Relaxed point defects in TiZr4N (C2/c)

Each is one defect in a periodic cell, named by the atoms that it adds and removes. Nearby atoms may have rearranged, and its site needn't be the most stable one. Unless it was free, the lattice is the bulk crystal's, which may come from another functional.

One Zr vacancy (N8Ti8Zr31, net moment 1.1 μB), relaxed in r2SCAN:
47
Lattice="2.7193 5.8268 -7.3658 2.7193 -5.8268 -7.3658 -5.2803 0 -14.7307" pbc="T T T"
Zr 0.556 -0.711 -24.65
Zr -1.627 -1.998 -22.464
Zr -1.445 3.849 -22.486
N -2.511 5.764 -22.097
Zr 1.723 -1.007 -21.709
Zr -0.8 0.721 -20.983
Zr -0.319 -2.137 -19.574
Zr -0.358 3.667 -19.548
Zr -2.878 -3.866 -18.904
Zr 2.555 -1 -18.775
Zr -2.839 1.896 -18.782
N 1.455 -2.896 -18.399
N 1.437 2.903 -18.402
Zr 0.33 1.021 -18.04
Zr -2.153 -0.75 -17.264
Ti 0.76 -2.187 -16.561
Ti 0.715 3.619 -16.573
Ti -4.598 0.701 -16.524
Zr -1.7 -3.666 -15.92
Zr -1.781 2.213 -15.857
Zr 3.655 -0.664 -15.782
Zr 1.024 0.983 -15.138
N 0.063 -2.921 -14.732
N 0.067 2.934 -14.724
Zr -1.045 -1.031 -14.351
Zr 1.993 3.559 -13.667
Zr 1.848 -2.132 -13.598
Zr -3.53 0.771 -13.612
Ti -0.608 -3.628 -12.887
Ti 4.753 -0.708 -12.923
Ti -0.553 2.227 -12.873
Zr 2.22 0.726 -12.182
Zr -0.213 -1.029 -11.427
N 4.066 0.051 -11.099
Zr 2.992 -1.88 -10.7
Zr -2.385 1.042 -10.689
Zr 2.964 3.939 -10.665
Zr 0.508 2.19 -9.867
Zr 0.487 -3.61 -9.814
Ti 3.391 0.711 -9.212
Zr 0.903 -0.69 -8.573
Zr -1.565 1.015 -7.744
N 2.684 -0.028 -7.373
Zr 1.61 1.893 -6.97
Ti 2.015 -0.69 -5.505
Zr -0.443 0.759 -4.811
N 1.336 0.01 -3.661
